Relaxed structures from a DFT study of an adatom of F on free-standing monolayer 1T-SnS2

They can include metastable forms and reference structures, such as a clean host or a free molecule. Learned potentials proposed many of the starting structures, and made any amorphous part.

A slab (FS72Sn36, net moment 1 μB), relaxed in HSE06:
109
Lattice="21.9573 0 0 -10.9787 19.0156 0 0 0 19" pbc="T T F"
S -5.487 13.7 7.519
S -1.813 13.738 7.536
S 12.801 13.675 7.546
S 10.972 16.811 7.517
S -7.303 16.862 7.509
S -3.635 16.908 7.53
S 1.845 1.054 7.633
S 5.515 1.086 7.621
S 9.158 1.08 7.625
S 12.823 1.073 7.642
S -3.664 10.547 7.579
S 10.959 10.52 7.625
S 14.626 10.522 7.594
S 0.013 10.574 7.609
S 1.852 13.747 7.585
S 5.501 13.737 7.617
S 9.134 13.702 7.598
S 0.025 16.925 7.575
S 3.678 16.928 7.613
S 7.331 16.923 7.638
S 16.486 1.085 7.688
S 20.159 1.05 7.718
S 7.27 4.226 7.745
S 10.961 4.225 7.68
S 14.649 4.223 7.702
S -1.826 7.381 7.716
S 9.115 7.362 7.703
S 12.796 7.366 7.667
S 16.473 7.367 7.685
S 7.307 10.534 7.658
S 3.667 10.56 7.661
S 18.297 4.248 7.778
S 1.832 7.392 7.825
S 5.459 7.359 7.766
S 3.566 4.234 7.968
S 0.135 4.255 7.99
Sn 10.972 12.647 9.04
Sn -3.655 12.681 8.986
Sn 0.002 12.701 9.017
Sn 14.639 12.65 9.004
Sn -5.46 15.803 8.956
Sn -1.816 15.845 8.987
Sn 12.823 15.782 8.977
Sn 1.842 15.858 9.035
Sn -7.259 18.912 9.002
Sn 10.99 18.869 8.958
Sn -3.644 18.99 9.03
Sn 10.99 -0.001 9.06
Sn 14.652 0.004 9.097
Sn 18.316 0.009 9.137
Sn 9.145 3.156 9.131
Sn 12.8 3.165 9.123
Sn 10.969 6.329 9.138
Sn 14.627 6.335 9.142
Sn 5.491 9.537 9.143
Sn 9.141 9.492 9.117
Sn 12.799 9.491 9.084
Sn 16.454 9.514 9.07
Sn -1.848 9.563 9.068
Sn 1.818 9.563 9.135
Sn 3.666 12.699 9.064
Sn 7.32 12.675 9.077
Sn 9.144 15.816 9.051
Sn 5.498 15.854 9.068
Sn 5.497 3.122 9.23
Sn 16.451 3.165 9.194
Sn 7.312 6.325 9.21
Sn -3.682 6.379 9.212
Sn 1.852 2.936 9.281
Sn 20.05 3.232 9.293
Sn -0.074 6.442 9.282
Sn 3.691 6.405 9.306
F 0.294 1.579 10.169
S -7.302 14.766 10.424
S -3.653 14.779 10.428
S -9.139 17.871 10.421
S -5.451 17.852 10.449
S 14.622 8.472 10.549
S 9.154 11.623 10.527
S 12.813 11.623 10.49
S -5.493 11.651 10.466
S -1.853 11.689 10.476
S 1.823 11.693 10.524
S 5.499 11.668 10.548
S -0.004 14.806 10.464
S 3.66 14.804 10.507
S 7.337 14.789 10.521
S 10.996 14.761 10.465
S -1.826 17.931 10.476
S 1.829 17.947 10.514
S 5.496 17.934 10.546
S 9.221 17.929 10.518
S 3.761 1.831 10.601
S 7.348 2.044 10.581
S 10.971 2.086 10.556
S 14.6 2.096 10.587
S 9.155 5.259 10.611
S 12.79 5.278 10.585
S 16.43 5.298 10.629
S -3.693 8.542 10.56
S 7.318 8.468 10.604
S 10.976 8.454 10.564
S -0.067 8.644 10.607
S 18.168 2.026 10.694
S 5.5 5.254 10.705
S 3.682 8.579 10.651
S -1.897 5.462 10.754
S 1.756 5.909 11.022
S 1.445 3.977 11.491

A slab (FS72Sn36, charge +1), relaxed in HSE06:
109
Lattice="21.9573 0 0 -10.9787 19.0156 0 0 0 19" pbc="T T F"
S 1.946 1.123 7.662
S 5.539 1.067 7.713
S 9.172 1.064 7.726
S 7.351 4.244 7.72
S 3.694 4.262 7.712
S 1.82 7.389 7.748
S 5.507 7.41 7.726
S 3.652 10.558 7.736
S 1.815 13.724 7.741
S -3.669 16.897 7.748
S -0.008 16.898 7.736
S 12.82 1.065 7.753
S 16.485 1.052 7.829
S -0.019 4.206 7.795
S 11.006 4.238 7.753
S 14.666 4.224 7.804
S -1.843 7.375 7.799
S 9.174 7.412 7.753
S 12.828 7.406 7.791
S 16.477 7.384 7.815
S -3.675 10.555 7.795
S -0.021 10.551 7.758
S 7.332 10.569 7.753
S 10.991 10.589 7.805
S 14.634 10.578 7.816
S -5.514 13.732 7.8
S -1.852 13.722 7.758
S 5.485 13.731 7.766
S 9.154 13.75 7.831
S -7.345 16.895 7.796
S 3.656 16.9 7.766
S 18.318 4.186 7.853
S 12.783 13.771 7.855
S 7.323 16.904 7.91
S 20.135 0.951 8.001
S 10.89 16.961 8.004
Sn 0.269 0.155 9.135
Sn 3.766 0.018 9.182
Sn 7.359 0.006 9.181
Sn 10.976 -0.001 9.187
Sn 5.535 3.195 9.165
Sn 9.171 3.18 9.185
Sn 12.811 3.176 9.223
Sn 1.898 3.251 9.182
Sn 0.007 6.348 9.228
Sn 10.991 6.345 9.218
Sn 3.685 6.369 9.181
Sn 7.34 6.352 9.185
Sn -1.834 9.506 9.237
Sn 1.823 9.506 9.194
Sn 5.487 9.505 9.187
Sn 9.156 9.506 9.223
Sn 7.288 12.637 9.223
Sn -3.663 12.674 9.237
Sn -0.014 12.669 9.2
Sn 3.635 12.658 9.191
Sn -5.477 15.847 9.228
Sn -1.835 15.841 9.194
Sn 1.801 15.834 9.191
Sn 5.429 15.811 9.246
Sn 3.61 19.008 9.223
Sn -1.817 3.179 9.327
Sn 16.459 3.177 9.292
Sn -3.656 6.338 9.276
Sn 14.642 6.343 9.255
Sn -5.489 9.508 9.262
Sn 12.814 9.508 9.256
Sn -7.318 12.68 9.277
Sn 10.98 12.665 9.293
Sn -9.134 15.853 9.329
Sn 9.083 15.746 9.358
Sn 7.201 19.01 9.355
S 3.705 2.139 10.61
S 7.339 2.123 10.625
S 10.98 2.109 10.648
S 5.509 5.293 10.625
S 9.155 5.285 10.645
S 3.664 8.455 10.641
S 7.316 8.453 10.648
S 1.818 11.61 10.648
S -0.014 14.784 10.648
S -1.823 17.961 10.642
S 0.115 2.142 10.677
S 14.624 2.094 10.693
S -1.802 5.29 10.73
S 1.869 5.308 10.656
S 12.808 5.28 10.684
S 16.473 5.282 10.727
S -3.65 8.454 10.71
S 0.011 8.452 10.672
S 10.977 8.451 10.684
S 14.641 8.453 10.71
S -5.482 11.627 10.71
S -1.826 11.622 10.677
S 5.461 11.596 10.655
S 9.126 11.616 10.694
S 12.811 11.624 10.728
S 7.224 14.714 10.74
S -7.299 14.81 10.731
S -3.653 14.799 10.672
S 3.61 14.761 10.664
S 1.796 17.946 10.655
S 5.38 17.913 10.739
S -9.064 18.045 10.678
S -5.447 17.98 10.657
S 18.301 2.097 10.776
S 10.966 14.801 10.778
S 8.583 17.636 11.17
F 9.998 18.442 11.338

A slab (FS72Sn36, net moment 1 μB), relaxed in HSE06:
109
Lattice="21.9573 0 0 -10.9787 19.0156 0 0 0 19" pbc="T T F"
S 5.435 1.05 6.837
S 9.127 1.049 6.793
S 12.801 1.059 6.778
S 16.473 1.083 6.784
S 3.63 4.181 6.83
S 7.302 4.212 6.791
S 10.966 4.22 6.783
S 14.625 4.234 6.786
S 18.271 4.254 6.792
S -1.825 7.39 6.801
S 1.82 7.382 6.804
S 5.474 7.377 6.782
S 9.141 7.383 6.778
S 12.803 7.39 6.787
S 16.461 7.404 6.792
S 10.982 10.547 6.783
S -3.66 10.566 6.797
S 0 10.565 6.789
S 3.658 10.566 6.775
S 7.319 10.554 6.767
S 14.644 10.554 6.794
S -5.49 13.743 6.81
S -1.831 13.738 6.797
S 1.834 13.739 6.778
S 9.173 13.719 6.777
S 12.824 13.693 6.794
S 5.504 13.751 6.766
S -3.676 16.901 6.818
S -0.001 16.903 6.787
S 3.68 16.909 6.772
S 7.39 16.946 6.825
S 1.813 1.052 6.913
S 0.022 4.187 6.885
S -7.34 16.942 6.893
S 20.207 1.079 6.963
S 11.034 16.95 6.958
Sn 14.655 0.009 8.219
Sn 18.35 0.072 8.228
Sn 20.06 3.149 8.24
Sn 9.145 3.165 8.237
Sn 12.801 3.168 8.234
Sn 16.448 3.181 8.244
Sn 7.314 6.336 8.23
Sn 10.972 6.333 8.236
Sn 14.629 6.339 8.242
Sn 18.282 6.343 8.243
Sn -1.83 9.51 8.243
Sn 1.832 9.516 8.236
Sn 5.49 9.515 8.219
Sn 9.145 9.499 8.225
Sn 12.806 9.497 8.241
Sn 16.464 9.504 8.247
Sn -3.658 12.676 8.249
Sn 0.009 12.682 8.238
Sn 3.675 12.692 8.218
Sn 7.334 12.684 8.209
Sn 10.979 12.651 8.242
Sn 14.635 12.66 8.249
Sn 9.235 15.849 8.22
Sn 12.755 15.797 8.24
Sn 1.851 15.853 8.226
Sn 5.529 15.869 8.224
Sn 0.007 19.012 8.234
Sn 5.491 3.171 8.263
Sn -0.011 6.34 8.271
Sn 3.654 6.347 8.25
Sn -5.495 15.836 8.285
Sn -1.823 15.844 8.25
Sn -3.656 19.006 8.264
Sn 3.663 0.001 8.361
Sn 1.833 3.175 8.353
S 7.317 2.109 9.701
S 10.97 2.108 9.684
S 14.62 2.115 9.684
S 18.25 2.146 9.742
S -1.849 5.272 9.696
S 1.841 5.315 9.739
S 5.484 5.286 9.695
S 9.136 5.276 9.684
S 12.793 5.278 9.687
S 16.449 5.291 9.697
S 7.309 8.446 9.674
S 10.966 8.44 9.684
S 14.631 8.446 9.696
S -3.659 8.453 9.695
S 0.002 8.461 9.699
S 3.665 8.464 9.684
S -5.487 11.617 9.699
S -1.822 11.623 9.692
S 1.844 11.63 9.678
S 5.499 11.629 9.663
S 9.14 11.601 9.677
S 12.805 11.595 9.698
S 10.98 14.728 9.74
S -7.342 14.776 9.702
S -3.651 14.784 9.711
S 0.017 14.794 9.685
S 3.684 14.801 9.668
S 7.354 14.793 9.655
S -1.816 17.957 9.698
S 1.845 17.962 9.674
S 5.513 17.986 9.66
S 3.671 2.123 9.774
S -5.458 17.955 9.75
S 0.004 2.375 10.009
S -8.924 17.831 10.01
S 8.908 17.818 9.993
Sn 10.957 19.005 10.32
F 21.938 -0.002 12.234

A slab (FS72Sn36, net moment 1 μB), relaxed in HSE06:
109
Lattice="21.9573 0 0 -10.9787 19.0156 0 0 0 19" pbc="T T F"
S 1.901 1.096 7.265
S 5.51 1.052 7.31
S 9.149 1.06 7.315
S 12.788 1.052 7.304
S 16.401 1.096 7.258
S 0.014 4.225 7.319
S 3.668 4.245 7.309
S 7.332 4.233 7.317
S 10.967 4.233 7.314
S 14.632 4.246 7.304
S 18.288 4.226 7.316
S -1.828 7.392 7.318
S 1.831 7.387 7.318
S 5.493 7.393 7.317
S 9.15 7.381 7.316
S 12.806 7.394 7.315
S 16.469 7.388 7.316
S 7.307 10.548 7.308
S 10.994 10.549 7.309
S -3.652 10.569 7.318
S -0.006 10.568 7.317
S 3.667 10.568 7.317
S 14.632 10.569 7.319
S -5.491 13.736 7.321
S -1.83 13.725 7.318
S 1.833 13.734 7.317
S 5.497 13.723 7.317
S 9.151 13.653 7.263
S 12.803 13.724 7.322
S -7.313 16.914 7.323
S -3.667 16.907 7.319
S 0.007 16.906 7.316
S 3.655 16.913 7.315
S 20.13 0.994 7.373
S 7.375 16.933 7.372
S 10.926 16.935 7.377
Sn 0.154 0.089 8.711
Sn 18.147 0.088 8.704
Sn 9.15 15.67 8.708
Sn 3.712 0.005 8.765
Sn 7.333 0.001 8.771
Sn 10.967 0.001 8.768
Sn 14.588 0.005 8.757
Sn -1.829 3.181 8.779
Sn 1.861 3.211 8.763
Sn 5.505 3.178 8.769
Sn 9.15 3.171 8.774
Sn 12.795 3.178 8.764
Sn 16.44 3.211 8.757
Sn -3.659 6.346 8.767
Sn 0.001 6.346 8.769
Sn 3.668 6.349 8.771
Sn 7.322 6.337 8.775
Sn 10.978 6.337 8.773
Sn 14.632 6.349 8.768
Sn -5.486 9.509 8.769
Sn -1.829 9.511 8.77
Sn 1.829 9.509 8.769
Sn 5.485 9.496 8.77
Sn 9.15 9.491 8.768
Sn 12.815 9.496 8.771
Sn 7.299 12.63 8.761
Sn 11.001 12.63 8.764
Sn -7.311 12.673 8.772
Sn -3.656 12.676 8.772
Sn -0.002 12.676 8.77
Sn 3.654 12.673 8.768
Sn -9.138 15.841 8.784
Sn -5.482 15.843 8.772
Sn -1.829 15.844 8.769
Sn 1.824 15.843 8.766
Sn 5.481 15.841 8.778
S 9.149 17.96 10.148
S 0.041 2.109 10.218
S 3.658 2.112 10.21
S 7.331 2.109 10.225
S 10.972 2.108 10.222
S 14.642 2.111 10.204
S 18.258 2.107 10.214
S -1.829 5.292 10.226
S 1.835 5.292 10.225
S 5.492 5.293 10.225
S 9.151 5.282 10.225
S 12.809 5.292 10.222
S 16.465 5.291 10.221
S -3.651 8.447 10.222
S -0.006 8.448 10.223
S 3.665 8.449 10.226
S 7.312 8.445 10.225
S 10.988 8.445 10.224
S 14.635 8.448 10.225
S -5.487 11.628 10.224
S -1.828 11.621 10.223
S 1.831 11.629 10.222
S 5.484 11.613 10.224
S 9.149 11.624 10.209
S 12.816 11.612 10.226
S -7.31 14.785 10.231
S -3.664 14.786 10.224
S 0.009 14.786 10.222
S 3.652 14.786 10.225
S 7.344 14.758 10.216
S 10.954 14.757 10.219
S -9.132 17.998 10.221
S -5.477 17.958 10.227
S -1.827 17.965 10.225
S 1.821 17.958 10.221
S 5.475 17.997 10.213
F 9.144 17.962 11.742

A slab (FS72Sn36, charge -1), relaxed in HSE06:
109
Lattice="21.9573 0 0 -10.9787 19.0156 0 0 0 19" pbc="T T F"
S 5.518 1.07 6.821
S 9.152 1.055 6.832
S 12.787 1.055 6.833
S 16.42 1.07 6.823
S 3.685 4.243 6.822
S 7.326 4.229 6.839
S 10.969 4.224 6.846
S 14.612 4.229 6.841
S 18.253 4.243 6.824
S -1.837 7.387 6.824
S 1.818 7.387 6.823
S 5.489 7.398 6.833
S 9.143 7.387 6.846
S 12.796 7.387 6.847
S 16.449 7.397 6.835
S 7.307 10.546 6.834
S 10.969 10.54 6.842
S 14.631 10.546 6.834
S -3.669 10.558 6.83
S -0.01 10.559 6.828
S 3.65 10.558 6.83
S -5.5 13.73 6.823
S -1.838 13.726 6.827
S 1.819 13.727 6.828
S 5.48 13.73 6.823
S 9.138 13.686 6.824
S 12.8 13.686 6.824
S -3.672 16.896 6.821
S -0.009 16.897 6.829
S 3.652 16.896 6.822
S 1.824 1.053 6.938
S 20.114 1.053 6.94
S -0.01 4.182 6.855
S -7.363 16.915 6.854
S 7.343 16.916 6.855
S 10.969 16.897 6.947
Sn 3.617 0.06 8.244
Sn 18.321 0.06 8.245
Sn 1.86 3.101 8.245
Sn 20.078 3.101 8.247
Sn 9.213 15.836 8.248
Sn 12.725 15.836 8.249
Sn 7.303 0.003 8.268
Sn 14.635 0.003 8.27
Sn 5.489 3.169 8.283
Sn 9.141 3.164 8.293
Sn 12.797 3.164 8.294
Sn 16.449 3.169 8.285
Sn -0.01 6.299 8.27
Sn 3.654 6.323 8.269
Sn 7.311 6.334 8.293
Sn 10.969 6.333 8.303
Sn 14.627 6.334 8.295
Sn 18.284 6.323 8.271
Sn -1.838 9.493 8.275
Sn 1.819 9.493 8.274
Sn 5.481 9.501 8.282
Sn 9.138 9.5 8.294
Sn 12.799 9.5 8.295
Sn 16.457 9.501 8.283
Sn -3.676 12.677 8.274
Sn -0.01 12.671 8.28
Sn 3.657 12.677 8.274
Sn 7.32 12.672 8.27
Sn 10.969 12.66 8.287
Sn 14.618 12.672 8.271
Sn -1.848 15.844 8.273
Sn 1.829 15.844 8.274
Sn -5.527 15.857 8.268
Sn 5.508 15.857 8.269
Sn -0.01 19.011 8.281
S 7.324 2.112 9.736
S 10.969 2.105 9.742
S 14.614 2.112 9.738
S -1.851 5.253 9.703
S 1.833 5.253 9.702
S 5.491 5.286 9.737
S 9.142 5.278 9.747
S 12.795 5.278 9.748
S 16.447 5.286 9.739
S -3.667 8.442 9.726
S -0.009 8.432 9.72
S 3.648 8.441 9.724
S 7.308 8.446 9.742
S 10.969 8.442 9.748
S 14.63 8.446 9.743
S -5.501 11.619 9.725
S -1.842 11.614 9.723
S 1.823 11.614 9.723
S 5.482 11.618 9.725
S 9.135 11.599 9.739
S 12.802 11.599 9.739
S -7.354 14.785 9.702
S -3.681 14.791 9.719
S -0.01 14.787 9.722
S 3.662 14.791 9.719
S 7.335 14.785 9.702
S -5.513 17.975 9.7
S -1.844 17.954 9.723
S 1.824 17.953 9.724
S 5.494 17.975 9.702
S 3.699 2.135 9.767
S 18.24 2.134 9.769
S 10.969 14.728 9.772
S -0.009 2.379 9.99
S -8.921 17.818 9.992
S 8.902 17.818 9.992
Sn 10.969 19.008 10.252
F 10.969 19.006 12.179

A slab (FS72Sn36, charge +1), relaxed in rev-vdW-DF2:
109
Lattice="22.0974 0 0 -11.0487 19.1369 0 0 0 19" pbc="T T F"
S 1.913 1.104 7.229
S 16.505 1.102 7.231
S 9.207 13.742 7.231
S 20.256 1.022 7.34
S 5.547 1.068 7.284
S 9.208 1.066 7.292
S 12.87 1.068 7.283
S 0.001 4.246 7.295
S 18.417 4.246 7.295
S 3.699 4.269 7.284
S 7.373 4.256 7.291
S 11.044 4.256 7.29
S 14.718 4.268 7.282
S -1.84 7.439 7.297
S 1.843 7.442 7.296
S 5.528 7.441 7.293
S 9.208 7.436 7.29
S 12.889 7.441 7.291
S 16.574 7.441 7.294
S -3.681 10.632 7.297
S 0.001 10.632 7.298
S 3.684 10.631 7.297
S 7.36 10.611 7.283
S 11.055 10.612 7.283
S 14.732 10.631 7.294
S -5.526 13.823 7.297
S -1.84 13.821 7.298
S 1.844 13.822 7.299
S 5.529 13.824 7.297
S 12.886 13.825 7.295
S -7.37 17.013 7.295
S -3.682 17.012 7.296
S 0.001 17.011 7.296
S 3.689 17.012 7.296
S 7.397 17.028 7.34
S 11.015 17.03 7.339
Sn 0.154 0.088 8.697
Sn 18.263 0.085 8.702
Sn 9.207 15.774 8.702
Sn 3.736 0.005 8.767
Sn 7.381 0.001 8.781
Sn 11.036 0.001 8.78
Sn 14.68 0.005 8.767
Sn -1.84 3.208 8.788
Sn 1.873 3.232 8.767
Sn 5.541 3.199 8.775
Sn 9.209 3.192 8.782
Sn 12.876 3.198 8.774
Sn 16.544 3.231 8.767
Sn -3.683 6.39 8.78
Sn 0.002 6.39 8.781
Sn 3.692 6.391 8.781
Sn 7.369 6.378 8.782
Sn 11.048 6.378 8.781
Sn 14.725 6.39 8.779
Sn -5.52 9.57 8.78
Sn -1.841 9.572 8.784
Sn 1.839 9.57 8.783
Sn 5.519 9.556 8.781
Sn 9.208 9.551 8.774
Sn 12.898 9.556 8.779
Sn 7.345 12.71 8.768
Sn 11.071 12.711 8.767
Sn -7.355 12.751 8.78
Sn -3.679 12.756 8.784
Sn -0.003 12.755 8.785
Sn 3.674 12.75 8.783
Sn -9.19 15.938 8.788
Sn -5.513 15.943 8.781
Sn -1.841 15.944 8.782
Sn 1.831 15.942 8.783
Sn 5.507 15.937 8.79
S 9.206 18.072 10.148
S 0.022 2.119 10.246
S 3.685 2.127 10.248
S 14.732 2.127 10.247
S 18.394 2.121 10.247
S 9.208 11.694 10.248
S 7.38 14.868 10.249
S 11.035 14.869 10.247
S -9.201 18.095 10.246
S 5.518 18.093 10.249
S 7.367 2.126 10.266
S 11.051 2.126 10.265
S -1.841 5.313 10.27
S 1.845 5.322 10.267
S 5.525 5.316 10.266
S 9.209 5.316 10.267
S 12.892 5.316 10.264
S 16.572 5.322 10.266
S -3.681 8.505 10.269
S -0.001 8.505 10.27
S 3.682 8.507 10.27
S 7.367 8.506 10.265
S 11.05 8.506 10.264
S 14.735 8.507 10.268
S -5.523 11.695 10.269
S -1.841 11.694 10.271
S 1.841 11.695 10.271
S 5.521 11.689 10.268
S 12.895 11.69 10.266
S -7.367 14.885 10.27
S -3.683 14.883 10.269
S 0 14.883 10.271
S 3.684 14.885 10.273
S -5.517 18.073 10.267
S -1.84 18.071 10.27
S 1.836 18.073 10.267
F 9.191 18.061 11.771

A slab (FS72Sn36, net moment 1 μB), relaxed in rev-vdW-DF2:
109
Lattice="22.0974 0 0 -11.0487 19.1369 0 0 0 19" pbc="T T F"
S 5.549 1.07 7.721
S 9.23 1.074 7.698
S 12.917 1.076 7.746
S 3.701 4.27 7.721
S 7.396 4.27 7.706
S 11.087 4.268 7.746
S 1.822 7.43 7.723
S 5.546 7.456 7.698
S 9.24 7.467 7.746
S -0.029 10.613 7.724
S 3.672 10.624 7.699
S 7.39 10.648 7.746
S -1.872 13.805 7.724
S 1.822 13.81 7.707
S -3.702 16.999 7.722
S -0.011 17.004 7.698
S 1.866 1.077 7.849
S -0.036 4.221 7.843
S 14.781 4.241 7.831
S -1.862 7.413 7.798
S 16.584 7.424 7.823
S 12.916 7.457 7.797
S -3.706 10.618 7.777
S 11.063 10.68 7.832
S 14.721 10.651 7.823
S -5.56 13.818 7.798
S 5.516 13.824 7.758
S -7.411 16.995 7.843
S 3.682 17.002 7.758
S 16.64 1.047 7.909
S 18.45 4.192 7.919
S 9.227 13.887 7.911
S 12.856 13.882 7.92
S 7.364 17.009 7.959
S 20.307 0.942 8.184
S 10.97 17.114 8.185
Sn 7.404 0.004 9.188
Sn 5.565 3.213 9.2
Sn 9.232 3.2 9.2
Sn 3.705 6.409 9.189
Sn 7.387 6.394 9.2
Sn 11.063 6.387 9.248
Sn -1.848 9.562 9.248
Sn 1.834 9.564 9.191
Sn 5.519 9.568 9.19
Sn -0.015 12.749 9.195
Sn 3.66 12.74 9.195
Sn -3.691 12.755 9.248
Sn -1.849 15.942 9.191
Sn 1.814 15.936 9.195
Sn -0.003 19.132 9.19
Sn 3.778 0.018 9.269
Sn 12.901 3.194 9.261
Sn 1.904 3.261 9.27
Sn -3.678 6.369 9.329
Sn 0.008 6.38 9.263
Sn 14.739 6.377 9.3
Sn 9.217 9.576 9.262
Sn 12.892 9.576 9.301
Sn 16.571 9.567 9.291
Sn 7.332 12.726 9.263
Sn -7.371 12.767 9.33
Sn 5.47 15.915 9.295
Sn -5.519 15.954 9.263
Sn 3.638 19.123 9.262
Sn 16.58 3.176 9.389
Sn 11.04 12.77 9.391
Sn -1.817 3.185 9.47
Sn 9.128 15.897 9.534
Sn -9.199 15.971 9.472
Sn 7.282 19.094 9.531
Sn 0.225 0.129 9.555
S 7.401 2.137 10.674
S 11.042 2.117 10.695
S 3.771 2.177 10.722
S 5.552 5.341 10.674
S 9.211 5.318 10.697
S 1.909 5.387 10.727
S 0.015 8.518 10.717
S 3.689 8.514 10.674
S 7.355 8.504 10.696
S 5.472 11.643 10.702
S -1.836 11.697 10.714
S 1.823 11.68 10.677
S 3.609 14.841 10.712
S -3.664 14.89 10.717
S -0.021 14.875 10.677
S -5.427 18.096 10.726
S -1.83 18.074 10.674
S 1.771 18.054 10.702
S 14.688 2.108 10.787
S 12.88 5.315 10.755
S 16.567 5.331 10.823
S -1.816 5.366 10.837
S -3.673 8.519 10.772
S 11.043 8.497 10.755
S 14.735 8.507 10.78
S -5.507 11.695 10.772
S 9.17 11.666 10.788
S 12.901 11.682 10.824
S 7.21 14.733 10.844
S -7.308 14.881 10.837
S 5.317 18.015 10.843
S 18.395 2.132 10.95
S 0.171 2.315 10.899
S -8.955 18.128 10.899
S 11.044 14.865 10.952
S 8.355 17.585 11.302
F 10.302 18.695 11.265

A slab (FS72Sn36, charge -1), relaxed in rev-vdW-DF2:
109
Lattice="22.0974 0 0 -11.0487 19.1369 0 0 0 19" pbc="T T F"
S 5.547 1.077 6.788
S 9.217 1.065 6.787
S 12.882 1.064 6.79
S 16.552 1.075 6.794
S 0 4.21 6.825
S 3.706 4.265 6.79
S 7.376 4.258 6.795
S 11.049 4.254 6.796
S 14.723 4.257 6.796
S 18.392 4.263 6.792
S -1.837 7.437 6.782
S 1.838 7.438 6.784
S 5.53 7.449 6.79
S 9.209 7.441 6.798
S 12.888 7.44 6.796
S 16.567 7.447 6.787
S -3.682 10.631 6.784
S 0.001 10.632 6.786
S 3.682 10.632 6.789
S 7.363 10.623 6.792
S 11.048 10.62 6.796
S 14.734 10.622 6.786
S -5.526 13.825 6.779
S -1.84 13.82 6.784
S 1.842 13.82 6.788
S 5.526 13.826 6.788
S 9.207 13.795 6.794
S 12.887 13.794 6.789
S -7.402 17.031 6.82
S -3.687 17.009 6.78
S 0.002 17.009 6.786
S 3.689 17.008 6.787
S 7.401 17.03 6.829
S 1.8 1.04 6.952
S 20.299 1.036 6.958
S 11.046 17.059 6.955
Sn 7.357 0.007 8.26
Sn 11.049 0 8.271
Sn 14.741 0.007 8.266
Sn 3.642 0.059 8.257
Sn 18.455 0.059 8.265
Sn 1.873 3.124 8.26
Sn 20.225 3.123 8.262
Sn 5.529 3.192 8.28
Sn 9.208 3.188 8.278
Sn 12.89 3.188 8.28
Sn 16.568 3.191 8.284
Sn 0 6.346 8.268
Sn 3.685 6.367 8.264
Sn 7.366 6.379 8.28
Sn 11.049 6.378 8.284
Sn 14.732 6.379 8.279
Sn 18.412 6.366 8.262
Sn -5.525 9.567 8.268
Sn -1.84 9.558 8.265
Sn 1.84 9.559 8.269
Sn 5.525 9.567 8.274
Sn 9.207 9.567 8.281
Sn 12.891 9.567 8.278
Sn -3.69 12.763 8.263
Sn 0 12.757 8.272
Sn 3.69 12.763 8.271
Sn 7.377 12.761 8.268
Sn 11.049 12.751 8.283
Sn 14.72 12.761 8.26
Sn -5.553 15.963 8.263
Sn -1.85 15.95 8.264
Sn 1.85 15.95 8.269
Sn 5.552 15.963 8.273
Sn 9.279 15.952 8.265
Sn 12.818 15.953 8.258
S -1.853 5.298 9.739
S 1.853 5.298 9.739
S -3.682 8.501 9.748
S -0.001 8.494 9.748
S -5.527 11.697 9.746
S -1.845 11.693 9.747
S -7.386 14.882 9.735
S -3.693 14.889 9.744
S -0.002 14.886 9.749
S 7.386 14.882 9.744
S -5.533 18.091 9.735
S -1.846 18.074 9.748
S 5.533 18.092 9.743
S 7.381 2.13 9.761
S 11.048 2.125 9.761
S 14.716 2.131 9.765
S 3.732 2.153 9.807
S 18.367 2.154 9.811
S 5.536 5.325 9.763
S 9.211 5.317 9.765
S 12.887 5.318 9.765
S 16.561 5.327 9.763
S 3.682 8.501 9.752
S 7.366 8.504 9.764
S 11.05 8.5 9.765
S 14.733 8.505 9.76
S 1.842 11.693 9.751
S 5.527 11.696 9.754
S 9.205 11.678 9.765
S 12.895 11.678 9.761
S 11.051 14.828 9.81
S 3.691 14.889 9.752
S 1.844 18.074 9.751
S -8.948 17.924 10.048
S 0.001 2.424 10.053
S 8.949 17.924 10.056
Sn 0.001 -0.001 10.267
F -11.04 19.132 12.221
